Relaxed crystal structures

LaTi2O4 (Cmcm), relaxed in r2SCAN:
{"group": "Cmcm", "cell": {"a": 3.348, "b": 9.639, "c": 10.146}, "sites": [["La", "4c", 0, 0.3748, 0.25], ["Ti", "8f", 0, 0.1176, 0.0563], ["O", "4b", 0, 0.5, 0], ["O", "4c", 0, 0.0666, 0.25], ["O", "8f", 0, 0.2384, 0.604]]}

Ti3O4 (Cmcm), relaxed in r2SCAN:
{"group": "Cmcm", "cell": {"a": 2.825, "b": 10.035, "c": 9.683}, "sites": [["Ti", "4c", 0, 0.3541, 0.25], ["Ti", "8f", 0, 0.1244, 0.0868], ["O", "4b", 0, 0.5, 0], ["O", "4c", 0, -0.0002, 0.25], ["O", "8f", 0, 0.2226, 0.6137]]}

Ti5O7 (C2/m), relaxed in r2SCAN:
{"group": "C2/m", "cell": {"a": 9.253, "b": 4.057, "c": 6.552, "beta": 98.33}, "sites": [["Ti", "2a", 0, 0, 0], ["Ti", "4i", 0.7135, 0, 0.136], ["Ti", "4i", 0.1292, 0, 0.4343], ["O", "2b", 0, 0.5, 0], ["O", "4i", 0.2146, 0, 0.1522], ["O", "4i", 0.9247, 0, 0.2793], ["O", "4i", 0.6538, 0, 0.4232]]}

Ti2O3 (Fddd), relaxed in r2SCAN:
{"group": "Fddd", "origin": 2, "cell": {"a": 8.147, "b": 5.885, "c": 17.629}, "sites": [["Ti", "16g", 0.125, 0.125, 0.0335], ["Ti", "16g", 0.125, 0.125, 0.3822], ["O", "16f", 0.125, 0.3487, 0.125], ["O", "32h", 0.1252, 0.3669, 0.2956]]}

Ti5O8 (C2/m), relaxed in r2SCAN:
{"group": "C2/m", "cell": {"a": 9.367, "b": 3.95, "c": 8.455, "beta": 118.78}, "sites": [["Ti", "2a", 0, 0, 0], ["Ti", "4i", 0.4777, 0, 0.2385], ["Ti", "4i", 0.2658, 0, 0.3722], ["O", "2b", 0, 0.5, 0], ["O", "4i", 0.2438, 0, 0.1324], ["O", "4i", 0.0109, 0, 0.2481], ["O", "4i", 0.7385, 0, 0.3841], ["O", "2d", 0, 0.5, 0.5]]}

Ti7O10 (C2/m), relaxed in r2SCAN:
{"group": "C2/m", "cell": {"a": 9.293, "b": 4.03, "c": 9.289, "beta": 90.26}, "sites": [["Ti", "2a", 0, 0, 0], ["Ti", "4i", 0.7016, 0, 0.094], ["Ti", "4i", 0.0861, 0, 0.3018], ["Ti", "4i", 0.812, 0, 0.3954], ["O", "2b", 0, 0.5, 0], ["O", "4i", 0.1993, 0, 0.1068], ["O", "4i", 0.8966, 0, 0.1951], ["O", "4i", 0.6108, 0, 0.296], ["O", "4i", 0.2856, 0, 0.4042], ["O", "2c", 0, 0, 0.5]]}

Ti2O3 (Immm), relaxed in PBEsol:
{"group": "Immm", "cell": {"a": 2.921, "b": 8.891, "c": 3.956}, "sites": [["Ti", "4g", 0, 0.346, 0], ["O", "2c", 0.5, 0.5, 0], ["O", "4h", 0, 0.3208, 0.5]]}

Ti2O3 (C2/m), relaxed in PBEsol:
{"group": "C2/m", "cell": {"a": 5.051, "b": 8.702, "c": 4.939, "beta": 108.69}, "sites": [["Ti", "2b", 0, 0.5, 0], ["Ti", "2c", 0, 0, 0.5], ["Ti", "4h", 0, 0.6831, 0.5], ["O", "4i", 0.2723, 0, 0.275], ["O", "8j", 0.2461, 0.3381, 0.2495]]}

Ti2O3 (C2/m), relaxed in r2SCAN:
{"group": "C2/m", "cell": {"a": 5.089, "b": 8.795, "c": 4.956, "beta": 108.58}, "sites": [["Ti", "2b", 0, 0.5, 0], ["Ti", "2c", 0, 0, 0.5], ["Ti", "4h", 0, 0.6848, 0.5], ["O", "4i", 0.2751, 0, 0.2779], ["O", "8j", 0.2462, 0.34, 0.2513]]}
